Relaxed structures from a DFT study of In on Ga's site at the threading mixed (a+c) dislocation in GaN (P63mc)

They can include metastable forms and reference structures, such as a clean host or a free molecule. Learned potentials proposed many of the starting structures, and made any amorphous part.

The defect in the perfect supercell (Ga335InN336), relaxed in r2SCAN:
672
Lattice="17.5099 -19.2996 0 20.6935 19.2996 0 0 0 10.3674" pbc="T T T"
N 22.288 -14.703 1.948
N 11.141 -11.946 1.948
N 14.322 -11.942 1.95
N 17.51 -11.943 1.948
N 20.698 -11.942 1.95
N 23.879 -11.946 1.948
N 9.55 -9.19 1.948
N 12.732 -9.187 1.949
N 15.917 -9.188 1.948
N 19.103 -9.188 1.948
N 22.288 -9.187 1.949
N 25.47 -9.189 1.948
N 7.959 -6.434 1.948
N 11.142 -6.432 1.949
N 14.326 -6.432 1.948
N 17.51 -6.432 1.948
N 20.694 -6.431 1.948
N 23.878 -6.432 1.948
N 27.061 -6.433 1.948
N 30.244 -6.434 1.948
N 6.368 -3.678 1.949
N 9.551 -3.676 1.948
N 12.735 -3.675 1.948
N 15.918 -3.675 1.948
N 19.102 -3.675 1.948
N 22.286 -3.675 1.948
N 25.469 -3.676 1.948
N 28.652 -3.677 1.948
N 31.835 -3.678 1.948
N 4.779 -0.921 1.948
N 7.961 -0.919 1.948
N 11.144 -0.919 1.948
N 14.327 -0.918 1.948
N 17.51 -0.918 1.948
N 20.693 -0.918 1.948
N 23.877 -0.919 1.948
N 27.06 -0.919 1.948
N 30.242 -0.92 1.948
N 33.425 -0.921 1.948
N 6.374 1.839 1.95
N 9.555 1.839 1.949
N 12.736 1.838 1.948
N 15.919 1.838 1.948
N 19.102 1.838 1.948
N 22.285 1.838 1.948
N 25.467 1.838 1.948
N 28.649 1.838 1.949
N 31.83 1.839 1.95
N 7.962 4.596 1.948
N 11.144 4.595 1.948
N 14.327 4.595 1.948
N 17.51 4.595 1.948
N 20.693 4.595 1.948
N 23.876 4.595 1.948
N 27.059 4.595 1.948
N 30.242 4.596 1.949
N 33.425 4.596 1.948
N 9.552 7.353 1.948
N 12.735 7.352 1.948
N 15.919 7.351 1.948
N 19.102 7.351 1.948
N 22.285 7.351 1.948
N 25.468 7.352 1.948
N 28.651 7.352 1.948
N 11.143 10.109 1.948
N 14.326 10.107 1.948
N 17.51 10.107 1.948
N 20.693 10.107 1.948
N 23.877 10.108 1.948
N 27.06 10.108 1.949
N 15.917 12.863 1.949
N 19.102 12.864 1.949
N 22.285 12.864 1.949
N 25.47 12.863 1.949
N 17.508 15.617 1.95
N 20.694 15.62 1.948
N 23.879 15.617 1.95
N 15.919 -14.7 1.952
N 19.102 -14.7 1.952
N 1.596 -0.921 1.952
N 36.608 -0.921 1.952
N 3.187 1.835 1.952
N 35.016 1.835 1.952
N 17.511 -17.462 2.106
Ga 14.325 -15.623 2.584
Ga 17.51 -15.603 2.627
Ga 20.695 -15.623 2.584
Ga 12.732 -12.865 2.588
Ga 15.916 -12.858 2.587
Ga 19.104 -12.858 2.587
Ga 22.288 -12.865 2.587
Ga 11.142 -10.108 2.587
Ga 14.325 -10.105 2.588
Ga 17.51 -10.105 2.587
Ga 20.696 -10.104 2.588
Ga 23.879 -10.108 2.587
Ga 27.062 -10.109 2.587
Ga 9.551 -7.352 2.587
Ga 25.47 -7.351 2.587
Ga 28.653 -7.353 2.587
Ga 12.734 -7.35 2.587
Ga 15.918 -7.35 2.587
Ga 19.102 -7.35 2.587
Ga 22.286 -7.35 2.587
Ga 4.778 -4.599 2.588
Ga 7.96 -4.596 2.587
Ga 11.143 -4.594 2.587
Ga 14.326 -4.594 2.587
Ga 17.51 -4.594 2.587
Ga 20.694 -4.594 2.587
Ga 23.877 -4.594 2.587
Ga 27.06 -4.595 2.587
Ga 30.243 -4.596 2.587
Ga 3.19 -1.844 2.587
Ga 6.37 -1.84 2.587
Ga 9.553 -1.838 2.587
Ga 12.735 -1.838 2.587
Ga 15.919 -1.837 2.587
Ga 19.102 -1.837 2.587
Ga 22.285 -1.837 2.587
Ga 25.468 -1.838 2.587
Ga 28.651 -1.839 2.587
Ga 31.833 -1.84 2.587
Ga 35.014 -1.844 2.587
Ga 1.61 0.908 2.627
Ga 4.784 0.917 2.587
Ga 7.964 0.919 2.588
Ga 11.145 0.919 2.587
Ga 14.328 0.919 2.587
Ga 17.51 0.919 2.587
Ga 20.693 0.919 2.587
Ga 23.876 0.919 2.587
Ga 27.058 0.919 2.587
Ga 30.239 0.918 2.588
Ga 33.42 0.917 2.587
Ga 36.594 0.908 2.627
Ga 6.37 3.677 2.588
Ga 9.553 3.676 2.587
Ga 12.736 3.676 2.587
Ga 15.919 3.676 2.587
Ga 19.102 3.676 2.587
Ga 22.285 3.676 2.587
Ga 25.468 3.676 2.587
Ga 28.651 3.676 2.587
Ga 31.834 3.677 2.588
Ga 7.961 6.434 2.587
Ga 11.144 6.433 2.587
Ga 14.327 6.433 2.587
Ga 17.51 6.433 2.587
Ga 20.693 6.432 2.587
Ga 23.876 6.433 2.587
Ga 27.06 6.433 2.587
Ga 30.243 6.434 2.587
Ga 12.735 9.189 2.587
Ga 15.918 9.189 2.587
Ga 19.102 9.189 2.587
Ga 22.285 9.189 2.587
Ga 25.469 9.189 2.587
Ga 28.652 9.19 2.587
Ga 14.325 11.945 2.587
Ga 17.51 11.945 2.587
Ga 20.694 11.945 2.587
Ga 23.877 11.945 2.587
Ga 27.062 11.946 2.587
Ga 15.915 14.7 2.588
Ga 19.102 14.701 2.588
Ga 22.286 14.702 2.588
Ga 20.694 17.46 2.585
N 14.323 -15.622 4.537
N 20.697 -15.622 4.537
N 12.733 -12.865 4.541
N 15.916 -12.859 4.539
N 19.104 -12.859 4.539
N 22.287 -12.865 4.541
N 11.142 -10.108 4.54
N 14.325 -10.105 4.541
N 17.51 -10.106 4.54
N 20.695 -10.105 4.54
N 23.878 -10.108 4.54
N 27.061 -10.109 4.54
N 9.551 -7.352 4.54
N 25.469 -7.352 4.54
N 28.652 -7.353 4.54
N 12.734 -7.35 4.54
N 15.918 -7.35 4.54
N 19.102 -7.35 4.54
N 22.286 -7.35 4.54
N 4.779 -4.599 4.541
N 7.96 -4.596 4.54
N 11.143 -4.594 4.54
N 14.326 -4.594 4.54
N 17.51 -4.594 4.54
N 20.694 -4.594 4.54
N 23.877 -4.594 4.54
N 27.06 -4.595 4.54
N 30.243 -4.596 4.54
N 3.189 -1.844 4.539
N 6.37 -1.839 4.541
N 9.553 -1.838 4.54
N 12.735 -1.838 4.54
N 15.918 -1.837 4.54
N 19.102 -1.837 4.54
N 22.285 -1.837 4.54
N 25.468 -1.838 4.54
N 28.651 -1.839 4.54
N 31.834 -1.84 4.541
N 35.014 -1.844 4.539
N 4.783 0.917 4.539
N 7.964 0.918 4.541
N 11.145 0.919 4.54
N 14.327 0.919 4.54
N 17.51 0.919 4.54
N 20.693 0.919 4.54
N 23.876 0.919 4.54
N 27.058 0.919 4.54
N 30.24 0.918 4.54
N 33.42 0.917 4.539
N 6.37 3.677 4.541
N 9.553 3.676 4.54
N 12.736 3.676 4.54
N 15.919 3.676 4.54
N 19.102 3.676 4.54
N 22.285 3.676 4.54
N 25.468 3.676 4.54
N 28.651 3.676 4.54
N 31.834 3.677 4.541
N 7.96 6.434 4.54
N 11.144 6.433 4.54
N 14.327 6.433 4.54
N 17.51 6.433 4.54
N 20.693 6.433 4.54
N 23.877 6.433 4.54
N 27.06 6.433 4.54
N 30.243 6.434 4.54
N 12.735 9.189 4.54
N 15.918 9.189 4.54
N 19.102 9.189 4.54
N 22.285 9.189 4.54
N 25.469 9.19 4.54
N 28.652 9.19 4.54
N 14.325 11.945 4.54
N 17.51 11.945 4.54
N 20.694 11.945 4.541
N 23.878 11.946 4.54
N 27.062 11.946 4.54
N 15.915 14.701 4.541
N 19.102 14.702 4.541
N 22.286 14.702 4.541
N 20.694 17.457 4.537
N 17.51 -15.611 4.575
N 1.604 0.912 4.575
N 36.601 0.912 4.575
Ga 17.51 -17.462 5.19
Ga 15.908 -14.695 5.181
Ga 19.113 -14.694 5.181
Ga 22.288 -14.703 5.179
Ga 11.141 -11.946 5.179
Ga 14.323 -11.942 5.178
Ga 17.51 -11.944 5.179
Ga 20.697 -11.942 5.178
Ga 23.879 -11.946 5.179
Ga 9.55 -9.19 5.179
Ga 12.733 -9.188 5.179
Ga 15.918 -9.188 5.179
Ga 19.102 -9.188 5.179
Ga 22.287 -9.187 5.179
Ga 25.47 -9.19 5.179
Ga 7.959 -6.434 5.179
Ga 11.142 -6.432 5.179
Ga 14.326 -6.432 5.179
Ga 17.51 -6.432 5.179
Ga 20.694 -6.432 5.179
Ga 23.878 -6.432 5.179
Ga 27.061 -6.433 5.179
Ga 30.244 -6.434 5.179
Ga 6.369 -3.677 5.179
Ga 9.552 -3.676 5.179
Ga 12.735 -3.675 5.179
Ga 15.918 -3.675 5.179
Ga 19.102 -3.675 5.179
Ga 22.285 -3.675 5.179
Ga 25.469 -3.676 5.179
Ga 28.652 -3.677 5.179
Ga 31.835 -3.678 5.179
Ga 1.595 -0.933 5.182
Ga 4.778 -0.921 5.18
Ga 7.961 -0.92 5.179
Ga 11.144 -0.919 5.179
Ga 14.327 -0.919 5.179
Ga 17.51 -0.918 5.179
Ga 20.693 -0.919 5.179
Ga 23.877 -0.919 5.179
Ga 27.06 -0.919 5.179
Ga 30.242 -0.92 5.179
Ga 33.425 -0.921 5.179
Ga 36.609 -0.934 5.182
Ga 3.198 1.842 5.182
Ga 6.373 1.838 5.179
Ga 9.554 1.838 5.179
Ga 12.736 1.838 5.179
Ga 15.919 1.838 5.179
Ga 19.102 1.838 5.179
Ga 22.285 1.838 5.179
Ga 25.467 1.838 5.179
Ga 28.649 1.838 5.179
Ga 31.831 1.838 5.178
Ga 35.006 1.842 5.182
Ga 7.961 4.596 5.179
Ga 11.144 4.595 5.179
Ga 14.327 4.595 5.179
Ga 17.51 4.595 5.179
Ga 20.693 4.595 5.179
Ga 23.876 4.595 5.179
Ga 27.059 4.595 5.179
Ga 30.242 4.596 5.179
Ga 33.425 4.597 5.179
Ga 9.552 7.353 5.179
Ga 12.735 7.352 5.179
Ga 15.918 7.351 5.179
Ga 19.102 7.351 5.179
Ga 22.285 7.351 5.179
Ga 25.468 7.352 5.179
Ga 28.652 7.352 5.179
Ga 11.143 10.109 5.179
Ga 14.326 10.108 5.179
Ga 17.51 10.108 5.179
Ga 20.693 10.108 5.179
Ga 23.877 10.108 5.179
Ga 27.061 10.108 5.179
Ga 15.917 12.863 5.179
Ga 19.101 12.864 5.179
Ga 22.286 12.864 5.179
Ga 25.47 12.864 5.179
Ga 17.507 15.618 5.179
Ga 20.694 15.62 5.18
Ga 23.88 15.618 5.179
N 15.903 -14.692 7.127
N 19.117 -14.692 7.127
N 22.29 -14.702 7.133
N 11.14 -11.946 7.132
N 14.321 -11.94 7.131
N 17.51 -11.944 7.133
N 20.699 -11.94 7.131
N 23.88 -11.945 7.132
N 9.55 -9.19 7.132
N 12.732 -9.187 7.132
N 15.917 -9.187 7.132
N 19.103 -9.187 7.132
N 22.288 -9.186 7.132
N 25.471 -9.189 7.132
N 7.959 -6.434 7.132
N 11.142 -6.432 7.132
N 14.326 -6.431 7.132
N 17.51 -6.431 7.132
N 20.694 -6.431 7.132
N 23.879 -6.431 7.132
N 27.061 -6.433 7.132
N 30.244 -6.435 7.132
N 6.369 -3.678 7.132
N 9.551 -3.676 7.132
N 12.735 -3.675 7.132
N 15.918 -3.675 7.132
N 19.102 -3.675 7.132
N 22.286 -3.675 7.132
N 25.469 -3.675 7.132
N 28.652 -3.677 7.132
N 31.835 -3.678 7.132
N 1.595 -0.939 7.127
N 4.778 -0.921 7.133
N 7.962 -0.919 7.132
N 11.144 -0.919 7.132
N 14.327 -0.918 7.132
N 17.51 -0.918 7.132
N 20.693 -0.918 7.132
N 23.877 -0.919 7.132
N 27.059 -0.919 7.132
N 30.242 -0.92 7.132
N 33.426 -0.921 7.133
N 36.609 -0.939 7.127
N 3.203 1.845 7.127
N 6.376 1.839 7.131
N 9.556 1.839 7.132
N 12.737 1.838 7.132
N 15.919 1.838 7.132
N 19.102 1.838 7.132
N 22.284 1.838 7.132
N 25.467 1.838 7.132
N 28.648 1.839 7.132
N 31.828 1.839 7.131
N 35.002 1.845 7.127
N 7.963 4.596 7.132
N 11.145 4.595 7.132
N 14.327 4.595 7.132
N 17.51 4.595 7.132
N 20.693 4.595 7.132
N 23.876 4.595 7.132
N 27.059 4.595 7.132
N 30.241 4.596 7.132
N 33.424 4.598 7.133
N 9.553 7.353 7.132
N 12.736 7.351 7.132
N 15.919 7.351 7.132
N 19.102 7.351 7.132
N 22.285 7.351 7.132
N 25.468 7.352 7.132
N 28.651 7.352 7.132
N 11.144 10.109 7.132
N 14.326 10.107 7.132
N 17.51 10.107 7.132
N 20.693 10.107 7.132
N 23.877 10.107 7.132
N 27.06 10.108 7.132
N 15.917 12.862 7.132
N 19.101 12.863 7.132
N 22.286 12.863 7.132
N 25.47 12.862 7.132
N 17.507 15.615 7.131
N 20.694 15.618 7.134
N 23.88 15.616 7.131
N 17.51 -17.462 7.16
Ga 17.51 -15.591 7.743
Ga 1.621 0.902 7.743
Ga 36.584 0.902 7.743
Ga 14.322 -15.621 7.774
Ga 20.698 -15.621 7.774
Ga 12.732 -12.864 7.771
Ga 15.913 -12.856 7.772
Ga 19.107 -12.856 7.772
Ga 22.288 -12.863 7.771
Ga 11.141 -10.108 7.771
Ga 14.324 -10.104 7.771
Ga 17.51 -10.105 7.771
Ga 20.696 -10.103 7.77
Ga 23.879 -10.107 7.771
Ga 27.062 -10.109 7.771
Ga 9.551 -7.352 7.771
Ga 25.47 -7.351 7.771
Ga 28.652 -7.353 7.771
Ga 12.734 -7.349 7.771
Ga 15.918 -7.35 7.771
Ga 19.102 -7.35 7.771
Ga 22.287 -7.349 7.771
Ga 4.779 -4.6 7.771
Ga 7.961 -4.596 7.771
Ga 11.143 -4.594 7.771
Ga 14.326 -4.594 7.771
Ga 17.51 -4.594 7.771
Ga 20.694 -4.594 7.771
Ga 23.877 -4.594 7.771
Ga 27.06 -4.595 7.771
Ga 30.243 -4.597 7.771
Ga 3.19 -1.848 7.772
Ga 6.371 -1.84 7.771
Ga 9.553 -1.838 7.771
Ga 12.736 -1.838 7.771
Ga 15.919 -1.837 7.771
Ga 19.102 -1.837 7.771
Ga 22.285 -1.837 7.771
Ga 25.468 -1.838 7.771
Ga 28.651 -1.839 7.771
Ga 31.833 -1.84 7.771
Ga 35.013 -1.848 7.772
Ga 4.787 0.918 7.772
Ga 7.965 0.919 7.771
Ga 11.146 0.919 7.771
Ga 14.328 0.919 7.771
Ga 17.51 0.919 7.771
Ga 20.693 0.919 7.771
Ga 23.876 0.919 7.771
Ga 27.058 0.919 7.771
Ga 30.238 0.918 7.771
Ga 33.416 0.918 7.772
Ga 6.371 3.677 7.771
Ga 9.553 3.676 7.771
Ga 12.736 3.676 7.771
Ga 15.919 3.676 7.771
Ga 19.102 3.676 7.771
Ga 22.285 3.676 7.771
Ga 25.467 3.676 7.771
Ga 28.65 3.676 7.771
Ga 31.832 3.677 7.771
Ga 7.961 6.434 7.771
Ga 11.144 6.433 7.771
Ga 14.327 6.433 7.771
Ga 17.51 6.432 7.771
Ga 20.693 6.432 7.771
Ga 23.876 6.433 7.771
Ga 27.06 6.433 7.771
Ga 30.243 6.434 7.771
Ga 12.735 9.189 7.771
Ga 15.918 9.189 7.771
Ga 19.102 9.189 7.771
Ga 22.285 9.189 7.771
Ga 25.469 9.189 7.771
Ga 28.652 9.19 7.771
Ga 14.325 11.945 7.771
Ga 17.509 11.945 7.771
Ga 20.694 11.945 7.771
Ga 23.878 11.945 7.771
Ga 27.062 11.945 7.771
Ga 15.915 14.699 7.771
Ga 19.101 14.7 7.771
Ga 22.287 14.701 7.771
Ga 20.694 17.456 7.774
N 14.325 -15.623 9.729
N 20.696 -15.623 9.729
N 17.511 -15.468 9.675
N 12.731 -12.863 9.724
N 22.289 -12.863 9.724
N 15.904 -12.831 9.724
N 19.116 -12.831 9.724
N 11.141 -10.107 9.724
N 14.321 -10.096 9.723
N 17.51 -10.098 9.724
N 20.699 -10.096 9.723
N 23.879 -10.107 9.724
N 27.062 -10.109 9.724
N 9.552 -7.352 9.724
N 25.469 -7.351 9.724
N 28.652 -7.353 9.724
N 12.733 -7.347 9.724
N 15.918 -7.347 9.724
N 19.102 -7.347 9.724
N 22.287 -7.347 9.724
N 4.784 -4.607 9.723
N 7.962 -4.597 9.724
N 11.144 -4.594 9.724
N 14.327 -4.593 9.724
N 17.51 -4.593 9.724
N 20.694 -4.593 9.724
N 23.877 -4.593 9.724
N 27.06 -4.595 9.724
N 30.241 -4.598 9.724
N 3.207 -1.868 9.724
N 34.997 -1.868 9.724
N 6.377 -1.843 9.724
N 9.555 -1.839 9.724
N 12.736 -1.838 9.724
N 15.919 -1.837 9.724
N 19.102 -1.837 9.724
N 22.285 -1.837 9.724
N 25.467 -1.838 9.724
N 28.648 -1.84 9.724
N 31.827 -1.844 9.724
N 1.728 0.84 9.675
N 36.477 0.84 9.674
N 4.813 0.913 9.724
N 7.974 0.917 9.723
N 11.149 0.919 9.724
N 14.329 0.919 9.724
N 17.511 0.919 9.724
N 20.693 0.919 9.724
N 23.875 0.919 9.724
N 27.055 0.918 9.724
N 30.23 0.917 9.723
N 33.391 0.913 9.724
N 6.373 3.677 9.724
N 9.554 3.677 9.724
N 12.736 3.676 9.724
N 15.919 3.676 9.724
N 19.102 3.676 9.724
N 22.285 3.676 9.724
N 25.467 3.676 9.724
N 28.649 3.676 9.724
N 31.831 3.677 9.724
N 7.962 6.434 9.724
N 11.144 6.433 9.724
N 14.327 6.433 9.724
N 17.51 6.432 9.724
N 20.693 6.432 9.724
N 23.876 6.433 9.724
N 27.059 6.433 9.724
N 30.242 6.434 9.724
N 12.734 9.189 9.724
N 15.918 9.189 9.724
N 19.102 9.188 9.724
N 22.285 9.188 9.724
N 25.469 9.189 9.724
N 28.652 9.19 9.724
N 14.323 11.943 9.724
N 17.509 11.944 9.724
N 20.694 11.944 9.724
N 23.878 11.944 9.724
N 27.064 11.943 9.724
N 15.909 14.692 9.723
N 19.101 14.699 9.724
N 22.287 14.699 9.724
N 20.694 17.46 9.73
In 17.51 -17.463 10.356
Ga 15.902 -14.662 10.363
Ga 19.118 -14.662 10.363
Ga 22.291 -14.701 10.362
Ga 11.139 -11.946 10.363
Ga 14.315 -11.929 10.364
Ga 17.51 -11.935 10.361
Ga 20.705 -11.929 10.364
Ga 23.881 -11.945 10.363
Ga 9.55 -9.19 10.363
Ga 12.73 -9.183 10.363
Ga 15.917 -9.184 10.362
Ga 19.103 -9.184 10.362
Ga 22.29 -9.183 10.363
Ga 25.471 -9.189 10.363
Ga 7.96 -6.435 10.363
Ga 11.142 -6.431 10.363
Ga 14.326 -6.43 10.363
Ga 17.51 -6.43 10.362
Ga 20.695 -6.43 10.363
Ga 23.879 -6.43 10.363
Ga 27.061 -6.433 10.363
Ga 30.243 -6.435 10.363
Ga 6.371 -3.68 10.363
Ga 9.552 -3.676 10.363
Ga 12.735 -3.675 10.363
Ga 15.918 -3.675 10.362
Ga 19.102 -3.675 10.362
Ga 22.285 -3.675 10.363
Ga 25.469 -3.675 10.363
Ga 28.651 -3.677 10.363
Ga 31.832 -3.681 10.362
Ga 1.621 -0.955 10.363
Ga 36.583 -0.955 10.363
Ga 4.786 -0.925 10.361
Ga 7.965 -0.92 10.362
Ga 11.145 -0.919 10.363
Ga 14.327 -0.918 10.363
Ga 17.51 -0.918 10.362
Ga 20.693 -0.918 10.362
Ga 23.876 -0.919 10.362
Ga 27.058 -0.919 10.363
Ga 30.239 -0.921 10.362
Ga 33.417 -0.926 10.361
Ga 3.229 1.831 10.363
Ga 6.389 1.839 10.364
Ga 9.559 1.839 10.363
Ga 12.738 1.838 10.363
Ga 15.919 1.838 10.363
Ga 19.102 1.838 10.363
Ga 22.284 1.838 10.363
Ga 25.466 1.838 10.363
Ga 28.644 1.838 10.363
Ga 31.815 1.839 10.364
Ga 34.975 1.83 10.363
Ga 7.963 4.597 10.363
Ga 11.145 4.596 10.363
Ga 14.327 4.595 10.363
Ga 17.51 4.595 10.363
Ga 20.693 4.595 10.363
Ga 23.876 4.595 10.363
Ga 27.058 4.595 10.363
Ga 30.241 4.597 10.363
Ga 33.423 4.598 10.362
Ga 9.553 7.353 10.363
Ga 12.735 7.351 10.363
Ga 15.918 7.351 10.363
Ga 19.102 7.351 10.363
Ga 22.285 7.351 10.363
Ga 25.468 7.351 10.363
Ga 28.651 7.352 10.363
Ga 11.143 10.109 10.363
Ga 14.326 10.106 10.363
Ga 17.51 10.107 10.363
Ga 20.693 10.107 10.363
Ga 23.877 10.107 10.363
Ga 27.061 10.107 10.363
Ga 15.915 12.858 10.363
Ga 19.102 12.862 10.363
Ga 22.285 12.862 10.363
Ga 25.472 12.859 10.363
Ga 17.5 15.604 10.364
Ga 20.694 15.617 10.363
Ga 23.887 15.605 10.364
